Relaxed structures: R-3m CaGa2As2(11-20) on Immm CsS(011)

2 cells of CaGa2As2(11-20) on 4 of CsS(011), with [2-201] along [3-11]; the film is strained by +2.1% and +1.3% in the plane and −0.6% along its normal. The learned potential PET-MAD placed the film on the substrate, for up to three pairs of terminations. DFT then relaxed up to 6 Å on each side of the interface, with the rest of the substrate held and the rest of the film rigid, and the same atoms of each slab alone.

The interface (48 As, 24 Ca, 32 Cs, 48 Ga and 32 S atoms), relaxed in r2SCAN+rVV10:
184
Lattice="-7.6976 5.7597 0 -5.1318 -11.5195 0 0 0 57.6" pbc="T T F"
Cs -5.136 -8.969 6.898
Cs -7.702 -3.21 6.898
Cs -2.57 -3.21 6.898
Cs -5.136 2.55 6.898
S -10.271 -5.458 7.4
S -5.139 -5.458 7.4
S -7.705 0.301 7.4
S -2.573 0.301 7.4
S -10.27 -4.126 9.047
S -5.139 -4.126 9.047
S -7.704 1.634 9.047
S -2.573 1.634 9.047
Cs -7.705 -6.41 9.549
Cs -10.271 -0.65 9.549
Cs -5.139 -0.65 9.549
Cs -7.705 5.11 9.549
Cs -10.264 -4.29 12.544
Cs -5.132 -4.29 12.544
Cs -7.698 1.47 12.544
Cs -2.566 1.47 12.544
S -7.698 -6.574 13.064
S -10.264 -0.815 13.064
S -5.132 -0.814 13.064
S -7.698 4.945 13.064
S -5.132 -10.994 14.688
S -7.698 -5.234 14.688
S -2.566 -5.234 14.688
S -5.132 0.526 14.688
Cs -10.264 -7.518 15.207
Cs -5.132 -7.518 15.207
Cs -7.698 -1.759 15.207
Cs -2.566 -1.759 15.207
Cs -5.132 -11.144 18.199
Cs -7.698 -5.384 18.199
Cs -2.566 -5.384 18.199
Cs -5.132 0.376 18.199
S -10.264 -7.668 18.718
S -5.132 -7.668 18.718
S -7.698 -1.909 18.718
S -2.566 -1.909 18.718
S -10.264 -6.328 20.343
S -5.132 -6.328 20.343
S -7.698 -0.569 20.343
S -2.566 -0.569 20.343
Cs -7.698 -8.613 20.862
Cs -10.264 -2.853 20.862
Cs -5.132 -2.853 20.862
Cs -7.698 2.907 20.862
Cs -10.238 -6.232 23.79
Cs -7.402 -0.73 23.793
Cs -5.07 -6.572 23.898
Cs -2.636 -0.669 24.105
S -5.075 -3.239 24.243
S -10.108 -2.828 24.15
S -7.464 3.129 24.459
S -7.991 -8.436 25.177
S -9.931 -1.45 25.728
S -7.593 4.625 25.965
Cs -7.814 -4.399 26.116
S -5.084 -2.359 26.173
Cs -2.14 -3.88 26.358
Cs -5.289 1.005 26.514
Cs -4.808 -9.15 26.715
S -8.888 -7.589 26.891
Ca -6.123 4.552 28.508
As -5.987 -6.359 28.808
Ga -7.647 -8.151 28.869
As -9.919 -4.206 28.948
Ca -4.907 -3.58 28.852
As -3.468 -1.014 28.881
As -7.464 2.024 28.984
Ga -8.638 -2.248 29.252
Ga -2.126 0.937 29.271
Ga -8.837 0.161 29.443
As -5.344 -11.115 30.744
As -9.37 -7.991 30.768
Ga -4.69 -6.975 30.798
Ca -7.954 -5.304 30.804
Ca -1.615 -2.306 30.8
As -3.03 -5.037 30.858
Ga -11.35 -3.443 30.859
As -6.69 -2.479 30.854
Ga -4.905 -0.584 30.868
Ga -5.949 1.606 30.901
Ga -7.871 -8.428 32.806
Ca -11.216 -6.644 32.782
As -6.154 -6.545 32.839
As -9.87 -3.931 32.847
Ga -1.75 0.825 32.821
Ca -4.828 -3.791 32.86
Ga -8.205 -2.024 32.869
As -3.448 -1.079 32.862
Ga -9.136 0.266 32.857
As -7.431 2.149 32.859
As -5.372 -11.122 34.802
As -9.375 -7.975 34.803
Ga -4.674 -6.994 34.803
Ca -8.014 -5.23 34.803
As -2.96 -5.095 34.803
Ga -11.355 -3.463 34.802
As -6.655 -2.482 34.802
Ca -1.599 -2.35 34.803
Ga -4.94 -0.583 34.802
Ga -5.957 1.645 34.803
Ga -7.881 -8.434 36.779
Ca -11.221 -6.67 36.779
As -6.168 -6.535 36.779
As -9.863 -3.922 36.778
Ca -4.806 -3.79 36.779
Ga -8.147 -2.023 36.777
As -3.448 -1.043 36.778
Ga -9.164 0.205 36.779
Ga -1.733 0.857 36.777
As -7.45 2.105 36.779
As -5.372 -11.122 38.753
As -9.375 -7.975 38.754
Ga -4.674 -6.994 38.754
Ca -8.014 -5.23 38.754
As -2.96 -5.095 38.754
Ga -11.355 -3.463 38.753
As -6.655 -2.482 38.753
Ca -1.599 -2.35 38.754
Ga -4.94 -0.583 38.753
Ga -5.957 1.645 38.754
Ga -7.881 -8.434 40.73
Ca -11.221 -6.67 40.73
As -6.168 -6.535 40.73
As -9.863 -3.922 40.729
Ca -4.806 -3.79 40.73
Ga -8.147 -2.023 40.728
As -3.448 -1.043 40.729
Ga -9.164 0.205 40.73
Ga -1.733 0.857 40.728
As -7.45 2.105 40.73
As -5.372 -11.122 42.704
As -9.375 -7.975 42.705
Ga -4.674 -6.994 42.705
Ca -8.014 -5.23 42.705
As -2.96 -5.095 42.705
Ga -11.355 -3.463 42.703
As -6.655 -2.482 42.704
Ca -1.599 -2.35 42.705
Ga -4.94 -0.583 42.703
Ga -5.957 1.645 42.705
Ga -7.881 -8.434 44.68
Ca -11.221 -6.67 44.68
As -6.168 -6.535 44.681
As -9.863 -3.922 44.68
Ca -4.806 -3.79 44.68
Ga -8.147 -2.023 44.679
As -3.448 -1.043 44.68
Ga -9.164 0.205 44.68
Ga -1.733 0.857 44.679
As -7.45 2.105 44.681
As -5.387 -11.143 46.636
As -9.36 -7.953 46.639
Ga -4.635 -6.958 46.634
Ca -8.013 -5.235 46.63
As -2.945 -5.073 46.639
Ga -11.399 -3.493 46.626
As -6.67 -2.504 46.636
Ca -1.598 -2.355 46.63
Ga -4.985 -0.613 46.626
Ga -5.918 1.682 46.634
As -6.169 -6.523 48.646
As -9.855 -3.934 48.632
As -3.441 -1.054 48.632
As -7.452 2.117 48.646
Ga -7.932 -8.448 48.69
Ca -11.224 -6.67 48.715
Ca -4.809 -3.79 48.715
Ga -8.099 -1.999 48.68
Ga -9.215 0.192 48.69
Ga -1.684 0.881 48.68
Ga -4.276 -6.887 50.237
Ga -11.738 -3.583 50.231
Ga -5.323 -0.703 50.231
Ga -5.559 1.753 50.237
Ca -8.02 -5.226 50.483
Ca -1.605 -2.347 50.483
As -5.437 -11.209 50.68
As -9.323 -7.88 50.689
As -2.908 -5 50.689
As -6.72 -2.569 50.68

The strained slab of R-3m CaGa2As2(11-20) alone (48 As, 24 Ca and 48 Ga atoms), relaxed in r2SCAN+rVV10:
120
Lattice="-7.6976 5.7597 0 -5.1318 -11.5195 0 0 0 35.84" pbc="T T F"
As -6.078 -6.427 6.978
As -9.948 -4.004 6.981
As -3.533 -1.123 6.981
As -7.361 2.212 6.979
Ca -11.22 -6.655 7.167
Ca -4.805 -3.774 7.167
Ga -7.454 -8.304 7.414
Ga -8.572 -2.126 7.419
Ga -8.737 0.335 7.414
Ga -2.157 0.754 7.419
Ca -8.012 -5.216 8.924
Ca -1.598 -2.336 8.924
As -5.376 -11.102 9.015
As -9.365 -7.968 9.012
Ga -4.704 -6.999 8.978
As -2.951 -5.088 9.012
Ga -11.32 -3.431 8.982
As -6.659 -2.463 9.015
Ga -4.906 -0.55 8.982
Ga -5.987 1.641 8.978
Ga -7.837 -8.393 11.039
Ca -11.219 -6.657 11.034
As -6.149 -6.503 11.014
As -9.873 -3.931 11.014
Ca -4.804 -3.778 11.034
Ga -8.189 -2.039 11.041
As -3.459 -1.051 11.014
Ga -9.12 0.247 11.039
Ga -1.775 0.841 11.041
As -7.432 2.137 11.014
As -5.369 -11.11 12.981
As -9.371 -7.962 12.982
Ga -4.671 -6.982 12.982
Ca -8.01 -5.218 12.982
As -2.957 -5.082 12.982
Ga -11.351 -3.45 12.98
As -6.652 -2.47 12.981
Ca -1.595 -2.338 12.982
Ga -4.937 -0.571 12.98
Ga -5.954 1.658 12.982
Ga -7.878 -8.422 14.957
Ca -11.217 -6.657 14.957
As -6.164 -6.522 14.957
As -9.859 -3.91 14.956
Ca -4.803 -3.778 14.957
Ga -8.144 -2.01 14.956
As -3.444 -1.03 14.956
Ga -9.161 0.218 14.957
Ga -1.729 0.87 14.956
As -7.447 2.118 14.957
As -5.369 -11.11 16.932
As -9.371 -7.962 16.933
Ga -4.671 -6.982 16.933
Ca -8.01 -5.218 16.933
As -2.957 -5.082 16.933
Ga -11.351 -3.45 16.931
As -6.652 -2.47 16.932
Ca -1.595 -2.338 16.933
Ga -4.937 -0.571 16.931
Ga -5.954 1.658 16.933
Ga -7.878 -8.422 18.908
Ca -11.217 -6.657 18.908
As -6.164 -6.522 18.908
As -9.859 -3.91 18.907
Ca -4.803 -3.778 18.908
Ga -8.144 -2.01 18.907
As -3.444 -1.03 18.907
Ga -9.161 0.218 18.908
Ga -1.729 0.87 18.907
As -7.447 2.118 18.908
As -5.369 -11.11 20.883
As -9.371 -7.962 20.884
Ga -4.671 -6.982 20.884
Ca -8.01 -5.218 20.884
As -2.957 -5.082 20.884
Ga -11.351 -3.45 20.882
As -6.652 -2.47 20.883
Ca -1.595 -2.338 20.884
Ga -4.937 -0.571 20.882
Ga -5.954 1.658 20.884
Ga -7.878 -8.422 22.859
Ca -11.217 -6.657 22.859
As -6.164 -6.522 22.859
As -9.859 -3.91 22.858
Ca -4.803 -3.778 22.859
Ga -8.144 -2.01 22.858
As -3.444 -1.03 22.858
Ga -9.161 0.218 22.859
Ga -1.729 0.87 22.858
As -7.447 2.118 22.859
As -5.383 -11.131 24.814
As -9.357 -7.941 24.817
Ga -4.631 -6.945 24.813
Ca -8.009 -5.223 24.809
As -2.942 -5.061 24.817
Ga -11.396 -3.481 24.805
As -6.666 -2.491 24.814
Ca -1.595 -2.343 24.809
Ga -4.981 -0.601 24.805
Ga -5.915 1.694 24.813
As -6.165 -6.51 26.825
As -9.852 -3.922 26.811
As -3.437 -1.042 26.811
As -7.448 2.13 26.825
Ga -7.928 -8.436 26.869
Ca -11.221 -6.658 26.893
Ca -4.806 -3.778 26.893
Ga -8.096 -1.986 26.858
Ga -9.211 0.204 26.869
Ga -1.681 0.894 26.858
Ga -4.273 -6.874 28.415
Ga -11.735 -3.571 28.41
Ga -5.32 -0.691 28.41
Ga -5.556 1.765 28.415
Ca -8.016 -5.214 28.661
Ca -1.602 -2.334 28.661
As -5.434 -11.197 28.858
As -9.319 -7.867 28.867
As -2.905 -4.987 28.867
As -6.716 -2.557 28.858
